Relaxed structures from a DFT study of the ligand transfer F* + BCl3 → Cl* + BFCl2, which hands Cl to a top Ca atom (originally bonded to 7 F) on CaF2(111)

They can include metastable forms and reference structures, such as a clean host or a free molecule. Learned potentials proposed many of the starting structures, and made any amorphous part.

A slab (BCa36Cl3F72), relaxed in r2SCAN+rVV10 with the first 24 atoms held:
112
Lattice="13.2681 0 0 6.634 11.4905 0 0 0 25" pbc="T T F"
F -0.001 0 6.001
F 6.634 0 6
F 3.317 1.915 6
F 9.951 1.915 6.002
F 6.633 3.83 6.001
F 13.267 3.83 6.002
F 3.317 5.744 6
F 9.951 5.745 6
F 6.634 7.66 6.001
F 13.268 7.66 6.001
F 9.951 9.575 6.001
F 16.585 9.576 6.002
Ca 2.211 -0.001 6.802
Ca 8.845 0 6.802
Ca 5.528 1.914 6.802
Ca 12.162 1.915 6.802
Ca 2.211 3.83 6.802
Ca 8.845 3.83 6.802
Ca 5.528 5.745 6.802
Ca 12.162 5.745 6.802
Ca 8.845 7.66 6.802
Ca 15.479 7.66 6.802
Ca 5.528 9.575 6.802
Ca 12.162 9.575 6.802
F 11.053 0 7.587
F 1.107 1.911 7.586
F 7.743 1.921 7.59
F 4.425 3.827 7.586
F 11.057 3.833 7.586
F 7.742 5.748 7.586
F 14.377 5.739 7.59
F 11.061 7.668 7.605
F 17.687 7.659 7.586
F 7.733 9.575 7.589
F 14.364 9.575 7.605
F 11.06 11.482 7.605
F 5.528 1.904 9.133
F 12.162 1.915 9.126
F 2.222 3.81 9.134
F 8.857 3.85 9.134
F 5.528 5.745 9.126
F 12.163 5.755 9.134
F 8.854 7.665 9.133
F 15.469 7.665 9.134
F 18.773 9.574 9.134
F 8.854 11.484 9.133
F 15.47 11.485 9.134
F 12.162 9.575 9.168
Ca 11.045 0.001 9.915
Ca 1.109 1.905 9.916
Ca 7.746 1.927 9.911
Ca 4.429 3.822 9.915
Ca 11.063 3.838 9.915
Ca 14.38 5.733 9.91
Ca 7.743 5.755 9.916
Ca 17.679 7.659 9.915
Ca 7.726 9.575 9.91
Ca 11.065 7.674 9.956
Ca 14.356 9.575 9.956
Ca 11.064 11.476 9.956
F 6.649 0.028 10.737
F 13.263 -0.001 10.688
F 3.339 1.877 10.738
F 9.952 1.918 10.689
F 6.636 3.833 10.689
F 13.27 3.825 10.689
F 3.318 5.741 10.688
F 9.973 5.783 10.738
F 13.284 7.632 10.737
F 6.63 7.66 10.689
F 9.918 9.574 10.737
F 16.541 9.575 10.737
F 11.061 0.004 12.227
F 14.366 1.915 12.227
F 7.77 1.968 12.242
F 4.424 3.836 12.226
F 11.059 3.822 12.226
F 7.732 5.743 12.226
F 14.403 5.691 12.241
F 4.427 7.655 12.225
F 7.678 9.575 12.241
F 11.111 7.753 12.348
F 14.266 9.575 12.348
F 11.11 11.396 12.348
Ca 13.23 0.008 13.029
Ca 9.976 1.941 13.03
Ca 13.279 3.794 13.03
Ca 6.644 3.865 13.029
Ca 3.342 5.717 13.03
Ca 6.597 7.651 13.029
Ca 6.71 0.131 13.076
Ca 3.321 1.906 13.054
Ca 9.954 5.752 13.054
Ca 13.343 7.527 13.076
Ca 9.798 9.575 13.077
Ca 16.575 9.574 13.053
F 2.15 0.028 13.779
F 8.901 0.037 13.778
F 12.162 1.913 13.833
F 5.533 1.982 13.777
F 2.224 3.805 13.832
F 8.86 3.854 13.832
F 5.528 5.745 13.832
F 12.167 5.677 13.779
F 8.784 7.63 13.778
F 15.536 7.621 13.778
F 18.768 9.575 13.832
F 12.163 9.576 14.066
B 12.162 9.575 15.523
Cl 13.053 8.046 16.029
Cl 10.393 9.569 16.03
Cl 13.042 11.109 16.031
